Relaxed surfaces of Zr15N10Pb6 (P-3m1)

Miller indices refer to the conventional cell with roughly a = 3.3 Å, c = 54.8 Å. A slab's termination, or an adsorbate's site, needn't be the most stable one. Unless it was free, the lattice is the bulk crystal's, which may come from another functional.

A (0001) slab (10 N, 6 Pb and 15 Zr atoms), relaxed in r2SCAN:
31
Lattice="3.2951 0 0 -1.6476 2.8537 0 0 0 65.9973" pbc="T T F"
Pb 1.648 0.951 7.518
Zr 0 0 10.216
N 0 1.902 11.424
Zr 1.648 0.951 12.706
Pb 0 0 15.202
Zr 1.648 0.951 17.701
N 0 1.902 18.947
Zr 0 0 20.193
Pb 1.648 0.951 22.694
Zr 0 0 25.191
N 0 1.902 26.477
Zr 1.648 0.951 27.732
N 0 0 29.064
Zr 0 1.902 30.397
N 1.648 0.951 31.689
Zr 0 0 32.999
N 0 1.902 34.308
Zr 1.648 0.951 35.6
N 0 0 36.933
Zr 0 1.902 38.265
N 1.648 0.951 39.52
Zr 0 0 40.806
Pb 0 1.902 43.303
Zr 0 0 45.805
N 1.648 0.951 47.05
Zr 0 1.902 48.296
Pb 0 0 50.795
Zr 0 1.902 53.291
N 1.648 0.951 54.574
Zr 0 0 55.782
Pb 0 1.902 58.479
